Relaxed crystal structures

LiSbTe2 (R-3m), relaxed in r2SCAN+rVV10:
{"group": "R-3m", "cell": {"a": 4.305, "c": 21.092}, "sites": [["Li", "3a", 0, 0, 0], ["Sb", "3b", 0, 0, 0.5], ["Te", "6c", 0, 0, 0.2523]]}

LiSbTe2 (R-3m), relaxed in r2SCANh:
{"group": "R-3m", "cell": {"a": 4.313, "c": 21.238}, "sites": [["Li", "3a", 0, 0, 0], ["Sb", "3b", 0, 0, 0.5], ["Te", "6c", 0, 0, 0.2512]]}

NaSbS2 (R-3m), relaxed in r2SCAN+rVV10:
{"group": "R-3m", "cell": {"a": 3.945, "c": 19.945}, "sites": [["Na", "3a", 0, 0, 0], ["Sb", "3b", 0, 0, 0.5], ["S", "6c", 0, 0, 0.2453]]}

LiSbTe2 (P-3m1), relaxed in r2SCAN+rVV10:
{"group": "P-3m1", "cell": {"a": 4.292, "c": 7.072}, "sites": [["Sb", "1a", 0, 0, 0], ["Li", "1b", 0, 0, 0.5], ["Te", "2d", "1/3", "2/3", 0.26]]}

NaSbTe2 (P-3m1), relaxed in r2SCAN+rVV10:
{"group": "P-3m1", "cell": {"a": 4.363, "c": 7.576}, "sites": [["Sb", "1a", 0, 0, 0], ["Na", "1b", 0, 0, 0.5], ["Te", "2d", "1/3", "2/3", 0.236]]}

BaSb2Te4 (R-3m), relaxed in r2SCAN+rVV10:
{"group": "R-3m", "cell": {"a": 4.45, "c": 43.812}, "sites": [["Ba", "3a", 0, 0, 0], ["Sb", "6c", 0, 0, 0.4296], ["Te", "6c", 0, 0, 0.133], ["Te", "6c", 0, 0, 0.2816]]}

BaSb2Te4 (P63mc), relaxed in r2SCAN+rVV10:
{"group": "P6_3mc", "cell": {"a": 4.438, "c": 29.531}, "sites": [["Ba", "2b", "1/3", "2/3", 0.25], ["Sb", "2b", "1/3", "2/3", 0.6068], ["Sb", "2a", 0, 0, 0.3931], ["Te", "2b", "1/3", "2/3", 0.0521], ["Te", "2a", 0, 0, 0.1729], ["Te", "2b", "1/3", "2/3", 0.8269], ["Te", "2b", "1/3", "2/3", 0.4478]]}

BaSb2Te4 (Pnma), relaxed in r2SCAN+rVV10:
{"group": "Pnma", "cell": {"a": 13.818, "b": 4.428, "c": 16.209}, "sites": [["Ba", "4c", 0.7668, 0.25, 0.6781], ["Sb", "4c", 0.4281, 0.25, 0.0957], ["Sb", "4c", 0.4397, 0.25, 0.6049], ["Te", "4c", 0.2029, 0.25, 0.1509], ["Te", "4c", 0.1266, 0.25, 0.4649], ["Te", "4c", 0.5329, 0.25, 0.7836], ["Te", "4c", 0.4038, 0.25, 0.4244]]}

BaSb2Te4 (Cmcm), relaxed in r2SCAN+rVV10:
{"group": "Cmcm", "cell": {"a": 4.474, "b": 14.451, "c": 15.349}, "sites": [["Ba", "4c", 0, 0.3919, 0.25], ["Sb", "8f", 0, 0.1349, 0.0665], ["Te", "4c", 0, 0.0665, 0.25], ["Te", "4b", 0, 0.5, 0], ["Te", "8f", 0, 0.2304, 0.6117]]}

BaSb2Te4 (C2/m), relaxed in r2SCAN+rVV10:
{"group": "I2/m", "cell": {"a": 7.442, "b": 4.442, "c": 17.275, "beta": 109.58}, "sites": [["Ba", "2a", 0, 0, 0], ["Sb", "4i", 0.5175, 0, 0.2713], ["Te", "4i", 0.7361, 0, 0.1323], ["Te", "4i", 0.2337, 0, 0.3548]]}

BaSb2Te4 (Pnma), relaxed in r2SCAN+rVV10:
{"group": "Pnma", "cell": {"a": 10.354, "b": 4.456, "c": 21.428}, "sites": [["Ba", "4c", 0.1215, 0.25, 0.1945], ["Sb", "4c", 0.3274, 0.25, 0.4889], ["Sb", "4c", 0.4892, 0.25, 0.8881], ["Te", "4c", 0.0224, 0.25, 0.9141], ["Te", "4c", 0.115, 0.25, 0.7293], ["Te", "4c", 0.1852, 0.25, 0.3554], ["Te", "4c", 0.3258, 0.25, 0.047]]}
